Relaxed point defects in Li2O (Fm-3m)

Each is one defect in a periodic cell, named by the atoms that it adds and removes. Nearby atoms may have rearranged, and its site needn't be the most stable one. Unless it was free, the lattice is the bulk crystal's, which may come from another functional.

One O vacancy (Li128O63, charge +2), relaxed in r2SCAN:
191
Lattice="-9.1452 0 9.1452 0 9.1452 9.1452 -9.1452 9.1452 0" pbc="T T T"
O -2.27 2.27 0
O -4.573 4.573 0
O -6.875 6.875 0
Li -3.441 3.441 1.15
Li -5.704 5.704 1.15
Li -1.333 1.333 1.333
Li -7.812 7.812 1.333
O -2.27 0 2.27
O 0 2.271 2.27
O -9.145 6.875 2.27
O -6.876 9.145 2.269
Li -3.441 1.15 3.441
Li -5.719 3.426 3.426
Li -3.435 3.435 3.434
Li -1.15 3.441 3.441
Li -7.996 5.704 3.441
Li -5.711 5.711 3.434
Li -3.426 5.719 3.426
Li -5.704 7.995 3.441
Li -10.279 8.011 3.509
Li -8.011 8.011 3.509
Li -10.279 10.28 3.509
Li -8.011 10.279 3.509
O -4.573 0 4.573
O -9.145 4.573 4.573
O -4.573 4.573 4.573
O 0 4.573 4.573
O -11.426 6.864 4.57
O -6.864 6.864 4.57
O -9.145 9.145 4.6
O -4.573 9.145 4.573
O -11.426 11.426 4.57
O -6.864 11.426 4.57
Li -5.704 1.15 5.704
Li -7.995 3.441 5.704
Li -5.711 3.434 5.711
Li -3.426 3.426 5.719
Li -10.287 5.721 5.721
Li -8.004 5.721 5.721
Li -5.719 5.719 5.719
Li -3.434 5.711 5.711
Li -1.15 5.704 5.704
Li -12.569 8.003 5.721
Li -5.721 8.004 5.721
Li -3.441 7.995 5.704
Li -12.569 10.287 5.721
Li -5.721 10.286 5.721
Li -10.287 12.569 5.721
Li -8.004 12.569 5.721
Li -10.29 8.001 5.752
Li -8.001 8 5.752
Li -10.289 10.289 5.752
Li -8.001 10.29 5.752
O -6.875 0 6.875
O -9.145 2.27 6.876
O -11.426 4.57 6.864
O -6.864 4.57 6.864
O -13.72 6.864 6.864
O -9.145 6.864 6.864
O -4.57 6.864 6.864
O 0 6.874 6.875
O -11.426 9.145 6.864
O -6.864 9.145 6.864
O -2.27 9.145 6.876
O -13.72 11.426 6.864
O -9.145 11.426 6.864
O -4.57 11.426 6.864
O -11.426 13.72 6.864
O -6.864 13.719 6.864
Li -7.812 1.333 7.812
Li -1.333 7.812 7.812
Li -5.705 3.44 7.995
Li -10.28 3.509 8.011
Li -8.011 3.509 8.011
Li -12.569 5.721 8.004
Li -5.721 5.721 8.004
Li -3.441 5.704 7.995
Li -10.29 5.752 8.001
Li -8.001 5.751 8.001
Li -14.781 8.01 8.011
Li -12.538 8.001 8.001
Li -10.28 8.01 8.011
Li -8.011 8.011 8.01
Li -5.752 8 8.001
Li -3.509 8.011 8.011
Li -14.781 10.28 8.011
Li -12.539 10.289 8.001
Li -10.28 10.28 8.011
Li -8.011 10.279 8.011
Li -5.752 10.29 8.001
Li -3.509 10.279 8.011
Li -10.29 12.538 8.001
Li -8.001 12.539 8.001
Li -12.569 12.569 8.004
Li -5.721 12.569 8.004
Li -10.28 14.781 8.011
Li -8.01 14.781 8.011
O -6.876 2.269 9.145
O -9.146 4.6 9.145
O -4.572 4.572 9.145
O -11.426 6.864 9.145
O -6.865 6.864 9.145
O -2.269 6.875 9.145
O -13.69 9.145 9.145
O -9.145 9.145 9.145
O -4.6 9.145 9.145
O -11.426 11.426 9.145
O -6.864 11.426 9.145
O -9.145 13.69 9.145
Li -10.28 3.51 10.279
Li -8.011 3.509 10.279
Li -12.569 5.721 10.287
Li -5.721 5.72 10.287
Li -10.289 5.752 10.29
Li -8.001 5.752 10.289
Li -14.781 8.011 10.279
Li -12.539 8.001 10.29
Li -10.28 8.011 10.28
Li -8.011 8.01 10.28
Li -5.752 8.001 10.289
Li -3.509 8.011 10.279
Li -14.781 10.279 10.279
Li -12.539 10.29 10.289
Li -10.28 10.279 10.28
Li -8.011 10.28 10.28
Li -5.752 10.289 10.29
Li -3.509 10.28 10.279
Li -10.29 12.539 10.29
Li -8.001 12.538 10.29
Li -14.85 12.586 10.295
Li -12.569 12.569 10.287
Li -5.721 12.57 10.287
Li -12.586 14.85 10.295
Li -10.279 14.781 10.279
Li -8.011 14.781 10.279
Li -16.958 10.478 10.478
Li -10.478 16.958 10.478
O -11.426 4.57 11.426
O -6.864 4.57 11.426
O -13.72 6.864 11.426
O -9.145 6.864 11.426
O -4.57 6.864 11.426
O -11.426 9.145 11.426
O -6.864 9.145 11.426
O -13.72 11.426 11.426
O -9.145 11.426 11.426
O -4.57 11.426 11.426
O -11.426 13.72 11.426
O -6.864 13.72 11.426
Li -10.29 8.001 12.539
Li -8.001 8.001 12.538
Li -10.29 10.29 12.539
Li -8.001 10.289 12.539
Li -10.287 5.721 12.569
Li -8.004 5.72 12.569
Li -12.569 8.004 12.569
Li -5.721 8.003 12.569
Li -14.849 10.295 12.586
Li -12.569 10.286 12.569
Li -5.721 10.287 12.569
Li -17.141 12.587 12.586
Li -14.856 12.579 12.58
Li -12.571 12.572 12.571
Li -10.287 12.569 12.569
Li -8.004 12.57 12.569
Li -10.295 14.85 12.586
Li -14.864 14.864 12.571
Li -12.58 14.856 12.58
Li -12.586 17.141 12.586
O -11.426 6.864 13.72
O -6.864 6.864 13.72
O -9.145 9.145 13.69
O -11.426 11.426 13.72
O -6.864 11.426 13.72
O -13.718 13.718 13.718
Li -10.279 8.011 14.781
Li -8.011 8.011 14.781
Li -12.586 10.295 14.849
Li -10.279 10.279 14.782
Li -8.011 10.279 14.781
Li -10.295 12.586 14.849
Li -17.14 14.849 14.849
Li -14.85 17.14 14.849
Li -14.864 12.571 14.864
Li -12.58 12.579 14.856
Li -14.856 14.856 14.856
Li -12.571 14.865 14.864
Li -10.478 10.479 16.957
Li -16.957 16.957 16.956
Li -12.586 12.586 17.14
Li -14.85 14.849 17.14

One O vacancy (Li128O63, charge +1, atomic moments summing to 0.3 μB), relaxed in r2SCAN:
191
Lattice="-9.1452 0 9.1452 0 9.1452 9.1452 -9.1452 9.1452 0" pbc="T T T"
O -2.283 2.283 0
O -4.573 4.572 0
O -6.862 6.862 0
Li -3.437 3.436 1.148
Li -5.708 5.707 1.149
Li -1.245 1.246 1.246
Li -7.9 7.9 1.246
O -2.283 0 2.283
O 0 2.283 2.283
O -9.145 6.862 2.283
O -6.862 9.145 2.283
Li -3.437 1.148 3.437
Li -5.717 3.428 3.429
Li -3.431 3.431 3.431
Li -1.148 3.437 3.437
Li -7.997 5.708 3.437
Li -5.714 5.714 3.431
Li -3.428 5.716 3.428
Li -5.708 7.997 3.437
Li -10.284 8.005 3.475
Li -8.005 8.006 3.474
Li -10.285 10.285 3.474
Li -8.006 10.284 3.476
O -4.573 0 4.573
O -9.145 4.573 4.573
O -4.573 4.573 4.572
O 0 4.572 4.573
O -11.429 6.861 4.574
O -6.862 6.862 4.574
O -9.145 9.145 4.588
O -4.573 9.145 4.573
O -11.429 11.429 4.574
O -6.862 11.428 4.574
Li -5.708 1.148 5.708
Li -7.997 3.437 5.708
Li -5.714 3.432 5.714
Li -3.428 3.428 5.717
Li -10.285 5.719 5.72
Li -8.005 5.72 5.719
Li -5.717 5.716 5.717
Li -3.431 5.714 5.714
Li -1.148 5.708 5.708
Li -12.571 8.005 5.72
Li -10.289 8.002 5.737
Li -8.002 8.001 5.736
Li -5.72 8.005 5.72
Li -3.437 7.997 5.708
Li -12.571 10.285 5.72
Li -10.289 10.288 5.736
Li -8.001 10.289 5.737
Li -5.72 10.285 5.72
Li -10.285 12.571 5.72
Li -8.005 12.57 5.72
O -6.862 0 6.862
O -9.145 2.283 6.862
O -11.429 4.574 6.862
O -6.862 4.574 6.862
O -13.716 6.861 6.862
O -9.145 6.865 6.865
O -4.574 6.862 6.861
O 0 6.862 6.862
O -11.426 9.145 6.865
O -6.865 9.145 6.865
O -2.283 9.145 6.862
O -13.716 11.429 6.862
O -9.145 11.425 6.865
O -4.574 11.428 6.862
O -11.429 13.716 6.862
O -6.862 13.716 6.862
Li -7.899 1.246 7.9
Li -1.246 7.899 7.899
Li -5.708 3.437 7.997
Li -10.284 3.474 8.006
Li -8.005 3.475 8.005
Li -12.571 5.719 8.005
Li -10.289 5.737 8.001
Li -8.002 5.736 8.001
Li -5.72 5.72 8.005
Li -3.437 5.708 7.997
Li -14.816 8.005 8.005
Li -12.554 8.002 8.001
Li -10.283 8.007 8.007
Li -8.008 8.008 8.007
Li -5.736 8.001 8.002
Li -3.475 8.006 8.005
Li -14.816 10.285 8.006
Li -12.554 10.288 8.001
Li -10.283 10.283 8.007
Li -8.007 10.283 8.008
Li -5.736 10.289 8.002
Li -3.475 10.284 8.006
Li -12.57 12.571 8.005
Li -10.289 12.553 8.002
Li -8.002 12.554 8.002
Li -5.72 12.57 8.005
Li -10.285 14.815 8.006
Li -8.006 14.816 8.005
O -6.862 2.283 9.145
O -9.145 4.589 9.145
O -4.572 4.572 9.145
O -11.426 6.864 9.145
O -6.865 6.865 9.145
O -2.283 6.862 9.145
O -13.702 9.145 9.145
O -9.145 9.145 9.145
O -4.588 9.145 9.145
O -11.425 11.425 9.145
O -6.865 11.426 9.145
O -9.145 13.702 9.145
Li -10.285 3.475 10.285
Li -8.006 3.475 10.284
Li -12.571 5.72 10.285
Li -10.289 5.736 10.289
Li -8.001 5.737 10.289
Li -5.72 5.719 10.285
Li -14.816 8.006 10.285
Li -12.554 8.001 10.289
Li -10.283 8.008 10.283
Li -8.008 8.007 10.283
Li -5.737 8.002 10.289
Li -3.475 8.005 10.284
Li -14.815 10.284 10.285
Li -12.553 10.289 10.289
Li -10.282 10.282 10.283
Li -8.007 10.283 10.283
Li -5.736 10.289 10.289
Li -3.474 10.285 10.285
Li -14.853 12.582 10.293
Li -12.571 12.57 10.285
Li -10.289 12.554 10.289
Li -8.002 12.554 10.289
Li -5.72 12.571 10.285
Li -10.285 14.815 10.285
Li -8.006 14.816 10.285
Li -12.583 14.853 10.293
Li -17.043 10.392 10.392
Li -10.392 17.044 10.392
O -11.429 4.574 11.429
O -6.862 4.574 11.429
O -13.717 6.862 11.429
O -9.145 6.865 11.426
O -4.574 6.861 11.429
O -11.426 9.145 11.426
O -6.865 9.145 11.426
O -13.716 11.428 11.429
O -9.145 11.425 11.426
O -4.574 11.429 11.429
O -11.429 13.716 11.429
O -6.862 13.716 11.429
Li -10.285 5.72 12.571
Li -8.005 5.719 12.571
Li -12.57 8.005 12.571
Li -10.289 8.001 12.554
Li -8.002 8.002 12.554
Li -5.72 8.005 12.571
Li -14.853 10.293 12.582
Li -12.571 10.285 12.571
Li -10.289 10.289 12.554
Li -8.001 10.289 12.554
Li -5.72 10.285 12.571
Li -17.142 12.582 12.582
Li -14.859 12.576 12.577
Li -12.574 12.574 12.574
Li -10.285 12.57 12.571
Li -8.005 12.571 12.571
Li -14.862 14.862 12.573
Li -12.576 14.859 12.576
Li -10.294 14.853 12.582
Li -12.582 17.142 12.582
O -11.429 6.862 13.716
O -6.862 6.862 13.716
O -9.145 9.145 13.702
O -11.429 11.428 13.717
O -6.862 11.429 13.716
O -13.718 13.718 13.718
Li -10.284 8.006 14.815
Li -8.005 8.005 14.816
Li -10.285 10.284 14.816
Li -8.006 10.285 14.816
Li -12.582 10.293 14.853
Li -14.862 12.574 14.862
Li -12.576 12.576 14.859
Li -10.293 12.582 14.853
Li -17.142 14.853 14.853
Li -14.859 14.859 14.859
Li -12.574 14.862 14.862
Li -14.853 17.142 14.853
Li -10.391 10.391 17.044
Li -17.044 17.044 17.044
Li -12.582 12.582 17.142
Li -14.853 14.854 17.142
